Relaxed structures: F-43m CdS(110) on Pbam Bi2Al4O9(100)

2 cells of CdS(110) on 1 of Bi2Al4O9(100), with [001] along [001]; the film is strained by −2.3% and −3.2% in the plane and +3.1% along its normal. The learned potential PET-MAD placed the film on the substrate, for up to three pairs of terminations. DFT then relaxed up to 6 Å on each side of the interface, with the rest of the substrate held and the rest of the film rigid, and the same atoms of each slab alone.

The interface (20 Al, 10 Bi, 22 Cd, 45 O and 22 S atoms), relaxed in r2SCAN+rVV10:
119
Lattice="5.6766 0 0 0 8.1016 0 0 0 57.6" pbc="T T F"
Bi 0.001 1.064 7.197
O 0.001 7.503 8.409
O 1.371 1.789 8.52
O 4.304 1.779 8.525
O 2.837 7.452 8.611
Al 2.838 2.262 9.293
Al 1.436 7.83 9.575
Al 4.241 7.832 9.571
O 2.837 3.84 9.915
O 5.676 0.478 10.647
O 2.834 0.953 10.614
O 1.448 6.399 10.716
O 4.227 6.402 10.717
Al 2.839 5.299 10.84
Bi 0 2.693 10.966
Bi 5.676 6.749 12.241
Al 2.837 1.318 12.385
O 0 4.592 12.428
O 2.838 4.758 12.508
O 1.407 2.356 12.564
O 4.268 2.356 12.561
O 2.838 0 13.529
Al 1.477 4.051 13.529
Al 4.199 4.051 13.529
O 1.421 5.721 14.503
O 4.256 5.721 14.503
O 2.838 3.345 14.587
O 0 3.496 14.631
Al 2.838 6.788 14.674
Bi 0 1.337 14.814
Bi 0 5.388 16.092
Al 2.838 2.737 16.232
O 2.838 7.396 16.319
O 0 7.547 16.275
O 1.421 1.67 16.403
O 4.256 1.67 16.403
Al 1.477 0 17.377
Al 4.199 0 17.377
O 2.838 4.051 17.377
O 2.838 0.706 18.434
O 1.421 6.432 18.351
O 4.256 6.432 18.351
O 0 0.554 18.478
Al 2.838 5.364 18.521
Bi 0 2.713 18.661
Bi 0 6.764 19.94
Al 2.838 1.313 20.08
O 0 4.605 20.123
O 2.838 4.757 20.167
O 1.421 2.381 20.251
O 4.256 2.381 20.251
O 2.838 0 21.225
Al 1.477 4.051 21.225
Al 4.199 4.051 21.225
O 1.417 5.739 22.207
O 4.272 5.737 22.186
O 2.836 3.342 22.257
O 0.001 3.51 22.337
Al 2.848 6.783 22.355
Bi 5.675 1.341 22.523
Bi 0.001 5.397 23.792
Al 2.826 2.746 23.909
O 4.222 1.657 24.046
O 5.669 7.611 24.048
O 1.432 1.651 24.06
O 2.88 7.18 24.113
O 2.829 4.183 24.895
Al 4.238 0.147 25.142
Al 1.365 0.17 25.211
Al 2.825 5.804 25.41
O 1.367 6.476 26.027
O 2.818 0.767 26.084
O 4.275 6.461 26.092
O 5.615 0.578 26.4
Bi 5.598 6.927 27.635
Cd 3.298 1.921 27.743
S 4.085 4.046 28.615
S 3.518 7.908 29.186
Cd 2.515 5.624 29.604
S 1.047 1.798 30.787
Cd 5.055 3.602 30.982
S 0.681 5.821 31.181
Cd 5.096 8.083 31.187
Cd 2.062 1.807 33.079
S 3.677 3.771 33.107
Cd 2.218 5.81 33.215
S 3.617 7.895 33.202
S 0.811 1.782 35.285
Cd 4.995 3.806 35.286
S 0.811 5.832 35.285
Cd 4.995 7.857 35.286
Cd 2.156 1.781 37.423
S 3.65 3.807 37.422
Cd 2.156 5.832 37.423
S 3.65 7.858 37.422
S 0.811 1.782 39.559
Cd 4.995 3.806 39.56
S 0.811 5.832 39.559
Cd 4.995 7.857 39.56
Cd 2.156 1.781 41.697
S 3.65 3.807 41.696
Cd 2.156 5.832 41.697
S 3.65 7.858 41.696
S 0.811 1.782 43.833
Cd 4.995 3.806 43.834
S 0.811 5.832 43.833
Cd 4.995 7.857 43.834
Cd 2.204 1.79 45.915
Cd 2.204 5.841 45.915
S 3.696 3.817 46.004
S 3.696 7.868 46.004
S 0.814 1.802 48.023
S 0.814 5.852 48.023
Cd 5.001 3.826 48.218
Cd 5.001 7.877 48.218
Cd 2.591 1.804 49.734
Cd 2.591 5.855 49.734
S 3.789 3.829 50.407
S 3.789 7.88 50.407

The strained slab of F-43m CdS(110) alone (22 Cd and 22 S atoms), relaxed in r2SCAN+rVV10:
44
Lattice="5.6766 0 0 0 8.1016 0 0 0 35.84" pbc="T T F"
S 3.794 3.82 7.074
S 3.795 7.871 7.073
Cd 2.596 1.795 7.745
Cd 2.596 5.846 7.746
Cd 5.005 3.817 9.26
Cd 5.005 7.868 9.261
S 0.818 1.792 9.455
S 0.817 5.843 9.455
S 3.702 3.808 11.477
S 3.702 7.858 11.477
Cd 2.209 1.781 11.563
Cd 2.209 5.831 11.563
S 0.816 1.772 13.645
Cd 4.999 3.797 13.646
S 0.816 5.823 13.645
Cd 4.999 7.848 13.646
Cd 2.161 1.771 15.783
S 3.654 3.797 15.782
Cd 2.161 5.822 15.783
S 3.654 7.848 15.782
S 0.816 1.772 17.919
Cd 4.999 3.797 17.92
S 0.816 5.823 17.919
Cd 4.999 7.848 17.92
Cd 2.161 1.771 20.058
S 3.654 3.797 20.056
Cd 2.161 5.822 20.058
S 3.654 7.848 20.056
S 0.816 1.772 22.194
Cd 4.999 3.797 22.195
S 0.816 5.823 22.194
Cd 4.999 7.848 22.195
Cd 2.208 1.781 24.275
Cd 2.208 5.831 24.275
S 3.701 3.807 24.364
S 3.701 7.858 24.364
S 0.818 1.792 26.384
S 0.818 5.843 26.384
Cd 5.006 3.817 26.579
Cd 5.006 7.868 26.579
Cd 2.596 1.795 28.094
Cd 2.596 5.846 28.094
S 3.794 3.82 28.767
S 3.794 7.87 28.767
